Relaxed structures from a DFT study of cleavage through a sheet of interstitial N in the (0001) plane of Ru (P63/mmc); 3.95 N per nm² or 1 per 4 primitive cells of the plane, neutral cell, cut between atomic planes 2.13 Å apart

They can include metastable forms, forms that only their symmetry keeps from distorting, and reference structures, such as a clean host or a free molecule. Many lattices were held, and may come from another functional. Learned potentials proposed many of the starting structures, and made any amorphous part.

A slab (1 N and 32 Ru atoms), relaxed in r2SCAN with the first 8 atoms held:
33
Lattice="5.4084 0 0 2.7042 4.6838 0 0 0 27.4" pbc="T T F"
Ru 1.353 0.78 12.641
Ru 4.057 0.78 12.641
Ru 2.705 3.122 12.641
Ru 5.409 3.122 12.641
Ru 2.705 1.561 14.771
Ru 5.409 1.561 14.771
Ru 4.057 3.903 14.771
Ru 6.761 3.903 14.771
Ru 2.71 1.558 6.336
Ru 5.405 1.558 6.336
Ru 4.057 3.903 6.33
Ru 6.761 3.908 6.336
Ru 1.353 0.779 8.378
Ru 4.057 0.78 8.376
Ru 2.706 3.123 8.378
Ru 5.408 3.123 8.378
Ru 2.704 1.561 10.511
Ru 5.41 1.561 10.511
Ru 4.057 3.903 10.511
Ru 6.761 3.902 10.511
Ru 1.353 0.788 16.888
Ru 4.057 0.78 16.878
Ru 2.698 3.118 16.888
Ru 5.416 3.118 16.888
Ru 2.716 1.554 19.026
Ru 5.398 1.554 19.026
Ru 4.057 3.903 18.977
Ru 6.761 3.916 19.026
Ru 4.057 0.78 21.082
Ru 1.353 0.685 21.159
Ru 2.787 3.17 21.159
Ru 5.327 3.17 21.159
N 1.353 2.341 22.14

A slab (1 N and 32 Ru atoms), relaxed in r2SCAN with the first 8 atoms held:
33
Lattice="5.4084 0 0 2.7042 4.6838 0 0 0 27.4" pbc="T T F"
Ru 1.353 0.78 12.641
Ru 4.057 0.78 12.641
Ru 2.705 3.122 12.641
Ru 5.409 3.122 12.641
Ru 2.705 1.561 14.771
Ru 5.409 1.561 14.771
Ru 4.057 3.903 14.771
Ru 6.761 3.903 14.771
Ru 2.705 1.561 6.334
Ru 5.409 1.561 6.336
Ru 4.058 3.903 6.336
Ru 6.761 3.903 6.336
Ru 1.35 0.779 8.379
Ru 4.06 0.779 8.379
Ru 2.705 3.125 8.379
Ru 5.409 3.122 8.366
Ru 2.705 1.561 10.499
Ru 5.409 1.564 10.519
Ru 4.06 3.901 10.519
Ru 6.759 3.901 10.519
Ru 5.409 3.122 16.841
Ru 1.346 0.776 16.898
Ru 4.064 0.776 16.898
Ru 2.705 3.13 16.898
Ru 2.705 1.561 18.979
Ru 5.409 1.544 19.061
Ru 4.042 3.911 19.061
Ru 6.776 3.911 19.061
Ru 1.29 0.744 21.146
Ru 4.12 0.744 21.146
Ru 5.409 3.122 21.057
Ru 2.705 3.195 21.146
N 2.705 1.561 22.162

A periodic cell of the crystal with a sheet of the guest (Ru32N), relaxed in r2SCAN:
{"group": "P3m1", "cell": {"a": 5.408, "c": 17.324}, "sites": [["N", "1b", "1/3", "2/3", 0.9791], ["Ru", "1a", 0, 0, 0.1892], ["Ru", "1a", 0, 0, 0.4386], ["Ru", "1a", 0, 0, 0.6802], ["Ru", "1a", 0, 0, 0.9361], ["Ru", "1b", "1/3", "2/3", 0.0861], ["Ru", "1b", "1/3", "2/3", 0.3138], ["Ru", "1b", "1/3", "2/3", 0.56], ["Ru", "1b", "1/3", "2/3", 0.8042], ["Ru", "3d", 0.0004, 0.5002, 0.4375], ["Ru", "3d", 0.3283, 0.1641, 0.806], ["Ru", "3d", 0.3298, 0.1649, 0.3152], ["Ru", "3d", 0.3352, 0.1676, 0.5603], ["Ru", "3d", 0.3371, 0.1686, 0.0637], ["Ru", "3d", 0.5006, 0.0013, 0.6833], ["Ru", "3d", 0.5075, 0.015, 0.1936], ["Ru", "3d", 0.5104, 0.0208, 0.9265]]}

A periodic cell of the crystal with a sheet of the guest (Ru32N), relaxed in r2SCAN:
{"group": "P-3m1", "cell": {"a": 5.408, "c": 17.184}, "sites": [["N", "1a", 0, 0, 0], ["Ru", "2d", "1/3", "2/3", 0.1929], ["Ru", "2d", "1/3", "2/3", 0.4382], ["Ru", "2d", "1/3", "2/3", 0.6854], ["Ru", "2d", "1/3", "2/3", 0.9334], ["Ru", "6i", 0.1665, 0.3329, 0.3145], ["Ru", "6i", 0.1666, 0.3333, 0.5619], ["Ru", "6i", 0.1674, 0.3347, 0.8088], ["Ru", "6i", 0.1782, 0.3563, 0.0668]]}
